Relaxed structures: P-6m2 TaN(10-10) on Cmcm VB(010)

1 cell of TaN(10-10) on 1 of VB(010), with [0001] along [001]; the film is strained by +3.4% and +2.6% in the plane and −1.1% along its normal. The learned potential PET-MAD placed the film on the substrate, for up to three pairs of terminations. DFT then relaxed up to 6 Å on each side of the interface, with the rest of the substrate held and the rest of the film rigid, and the same atoms of each slab alone.

The interface (6 B, 5 N, 5 Ta and 6 V atoms), relaxed in r2SCAN+rVV10:
22
Lattice="2.9552 0 0 0 3.0308 0 0 0 35.84" pbc="T T F"
V 2.216 0 6.57
B 0.739 1.512 7.137
B 2.216 1.516 8.142
V 0.739 0 8.824
V 2.216 1.516 10.462
B 0.739 0 11.129
B 2.216 0 12.135
V 0.739 1.515 12.805
V 2.216 3.03 14.461
B 0.738 1.514 15.136
B 2.216 1.514 16.122
V 0.738 3.029 16.803
N 0.738 3.029 18.693
Ta 2.215 1.514 19.255
N 0.737 1.513 20.976
Ta 2.215 3.029 21.8
N 0.737 3.029 23.46
Ta 2.214 1.513 24.295
N 0.733 1.512 25.958
Ta 2.219 0 26.806
N 0.738 0.001 28.487
Ta 2.216 1.516 29.245

The strained slab of P-6m2 TaN(10-10) alone (5 N and 5 Ta atoms), relaxed in r2SCAN+rVV10:
10
Lattice="2.9552 0 0 0 3.0308 0 0 0 24" pbc="T T F"
N 0.734 3.03 6.722
Ta 2.212 1.515 7.295
N 0.733 1.515 9.039
Ta 2.211 0 9.862
N 0.733 0.001 11.531
Ta 2.211 1.516 12.366
N 0.729 1.515 14.029
Ta 2.215 0.003 14.877
N 0.734 0.004 16.558
Ta 2.212 1.518 17.316
